Relaxed surfaces of Zr3N4 (I4132)

Miller indices refer to the conventional cell with roughly a = 9.1 Å. A slab's termination, or an adsorbate's site, needn't be the most stable one. Unless it was free, the lattice is the bulk crystal's, which may come from another functional.

A (100) slab (32 N and 24 Zr atoms), relaxed in RPBE:
56
Lattice="9.2073 0 0 0 9.2073 0 0 0 22.2284" pbc="T T F"
N 8.033 6.006 7.473
N 1.175 7.805 7.473
Zr 5.991 5.815 7.62
Zr 3.216 7.996 7.62
N 3.599 1.143 7.743
N 5.608 3.46 7.743
N 3.379 5.784 7.674
N 5.828 8.027 7.674
Zr 5.82 1.151 7.756
Zr 3.387 3.452 7.756
N 7.891 0.958 7.885
N 1.316 3.645 7.885
Zr 0.948 5.711 7.854
Zr 8.26 8.1 7.854
N 5.657 5.775 9.668
N 3.551 8.036 9.668
Zr 3.271 1.005 9.859
N 5.741 1.113 9.868
Zr 8.184 1.146 9.913
Zr 1.023 3.457 9.913
N 3.466 3.49 9.868
Zr 5.937 3.599 9.859
N 1.28 5.644 10.025
Zr 3.43 5.86 10.017
Zr 5.778 7.951 10.017
N 7.927 8.167 10.025
N 1.154 1.31 10.207
N 8.053 3.294 10.207
N 3.45 1.31 12.022
N 5.757 3.294 12.022
N 3.324 5.644 12.203
Zr 1.174 5.86 12.211
Zr 8.033 7.951 12.211
N 5.883 8.167 12.203
Zr 5.626 1.146 12.315
Zr 3.581 3.457 12.315
Zr 1.333 1.005 12.37
N 8.07 1.113 12.36
N 1.137 3.49 12.36
Zr 7.874 3.599 12.37
N 8.154 5.775 12.561
N 1.053 8.036 12.561
N 5.92 0.958 14.344
N 3.287 3.645 14.344
Zr 3.656 5.711 14.375
Zr 5.551 8.1 14.375
N 1.004 1.143 14.485
Zr 7.991 1.151 14.473
Zr 1.217 3.452 14.473
N 8.203 3.46 14.485
N 1.224 5.784 14.555
Zr 7.82 5.815 14.609
Zr 1.388 7.996 14.609
N 7.983 8.027 14.555
N 5.778 6.006 14.756
N 3.429 7.805 14.756

A (100) slab with C added as an adsorbate (1 C, 32 N and 24 Zr atoms), relaxed in RPBE with the first 28 atoms held:
57
Lattice="9.2073 0 0 0 9.2073 0 0 0 22.2284" pbc="T T F"
N 8.033 6.006 6.223
N 1.175 7.805 6.223
N 3.379 5.784 6.424
Zr 5.991 5.815 6.37
Zr 3.216 7.996 6.37
N 5.828 8.027 6.424
N 3.599 1.143 6.493
Zr 5.82 1.151 6.506
Zr 3.387 3.452 6.506
N 5.608 3.46 6.493
N 7.891 0.958 6.635
N 1.316 3.645 6.635
Zr 0.948 5.711 6.604
Zr 8.26 8.1 6.604
N 5.657 5.775 8.418
N 3.551 8.036 8.418
Zr 3.271 1.005 8.609
N 5.741 1.113 8.618
N 3.466 3.49 8.618
Zr 5.937 3.599 8.609
Zr 8.184 1.146 8.663
Zr 1.023 3.457 8.663
N 1.28 5.644 8.775
Zr 3.43 5.86 8.767
Zr 5.778 7.951 8.767
N 7.927 8.167 8.775
N 1.154 1.31 8.957
N 8.053 3.294 8.957
N 3.46 1.292 10.776
N 5.766 3.298 10.773
Zr 8.031 7.93 10.943
N 5.88 8.172 10.946
Zr 3.586 3.43 11.008
N 3.354 5.631 10.951
Zr 1.166 5.861 10.992
Zr 1.284 1.002 11.121
Zr 5.654 1.149 11.075
N 8.092 1.168 11.121
N 1.147 3.484 11.108
Zr 7.894 3.625 11.074
N 8.207 5.766 11.292
N 1.001 8.055 11.375
N 5.966 0.896 13.123
N 3.327 3.602 13.075
Zr 3.634 5.645 13.096
Zr 5.444 8.073 13.087
Zr 1.285 3.448 13.209
N 0.993 1.178 13.253
Zr 8.007 1.343 13.257
N 8.186 3.466 13.272
N 1.354 5.759 13.269
N 7.954 8.035 13.29
Zr 7.716 5.655 13.405
Zr 1.48 8.018 13.427
N 3.456 7.817 13.525
N 5.737 6.007 13.555
C 8.462 7.683 14.4

A (100) slab with C added as an adsorbate (1 C, 32 N and 24 Zr atoms), relaxed in RPBE with the first 28 atoms held:
57
Lattice="9.2073 0 0 0 9.2073 0 0 0 22.2284" pbc="T T F"
N 8.033 6.006 6.223
N 1.175 7.805 6.223
N 3.379 5.784 6.424
Zr 5.991 5.815 6.37
Zr 3.216 7.996 6.37
N 5.828 8.027 6.424
N 3.599 1.143 6.493
Zr 5.82 1.151 6.506
Zr 3.387 3.452 6.506
N 5.608 3.46 6.493
N 7.891 0.958 6.635
N 1.316 3.645 6.635
Zr 0.948 5.711 6.604
Zr 8.26 8.1 6.604
N 5.657 5.775 8.418
N 3.551 8.036 8.418
Zr 3.271 1.005 8.609
N 5.741 1.113 8.618
N 3.466 3.49 8.618
Zr 5.937 3.599 8.609
Zr 8.184 1.146 8.663
Zr 1.023 3.457 8.663
N 1.28 5.644 8.775
Zr 3.43 5.86 8.767
Zr 5.778 7.951 8.767
N 7.927 8.167 8.775
N 1.154 1.31 8.957
N 8.053 3.294 8.957
N 3.45 1.318 10.786
N 5.758 3.313 10.816
Zr 1.126 5.86 10.866
Zr 5.599 1.155 10.977
N 3.256 5.678 11.012
Zr 8.042 7.981 10.999
N 5.873 8.154 11.02
Zr 1.312 1.055 11.051
N 8.056 1.14 11.118
N 1.127 3.447 11.103
Zr 3.587 3.481 11.058
Zr 7.897 3.562 11.112
N 1.02 8.079 11.33
N 8.212 5.756 11.408
N 5.854 0.91 13.124
N 3.286 3.685 13.131
Zr 3.32 5.762 13.14
Zr 5.58 8.186 13.12
Zr 7.943 1.201 13.218
Zr 1.257 3.286 13.228
N 0.979 1.134 13.271
N 8.265 3.475 13.306
N 7.936 8.028 13.332
Zr 8.311 5.729 13.438
N 1.185 5.806 13.393
Zr 1.372 8.195 13.358
N 3.419 7.851 13.547
C 5.398 5.71 14.412
N 6.459 5.762 14.931
